Relaxed structures: WTeS on PtSe2

In the stack, the two sheets are strained by up to about 3% to share a cell.

The stack (Pt7S9Se14Te9W9), relaxed in r2SCAN+rVV10:
48
Lattice="9.906 0 0 -4.953 8.5788 0 0 0 23.388" pbc="T T F"
Se 4.246 0.817 7.028
Se 0.708 2.042 7.029
Se 7.076 3.268 7.027
Se 3.538 4.493 7.026
Se 0 5.719 7.03
Se -3.538 6.945 7.028
Se 2.831 8.17 7.029
Pt 0 0 8.33
Pt 6.37 1.227 8.326
Pt 2.831 2.45 8.326
Pt -0.707 3.676 8.328
Pt 5.66 4.902 8.324
Pt 2.124 6.127 8.326
Pt -1.416 7.354 8.326
Se 2.124 0.414 9.626
Se 8.491 1.632 9.629
Se 4.955 2.862 9.628
Se 1.413 4.081 9.623
Se -2.13 5.313 9.621
Se 4.248 6.532 9.627
Se 0.713 7.761 9.616
S 0.311 2.078 12.992
S 3.609 2.076 12.994
S 6.911 2.077 12.994
S -1.336 4.934 13.003
S 1.964 4.942 13.001
S 5.264 4.935 12.992
S -2.992 7.79 12.998
S 0.305 7.796 13.011
S 3.61 7.799 12.995
W 0.31 0.17 14.489
W 3.608 0.171 14.493
W 6.914 0.172 14.492
W -1.341 3.027 14.49
W 1.961 3.031 14.49
W 5.261 3.029 14.49
W -2.992 5.887 14.492
W 0.311 5.889 14.495
W 3.614 5.891 14.491
Te 0.31 2.076 16.407
Te 3.612 2.077 16.408
Te 6.914 2.076 16.408
Te -1.341 4.935 16.409
Te 1.962 4.936 16.409
Te 5.263 4.936 16.408
Te -2.993 7.795 16.408
Te 0.31 7.796 16.41
Te 3.612 7.796 16.408
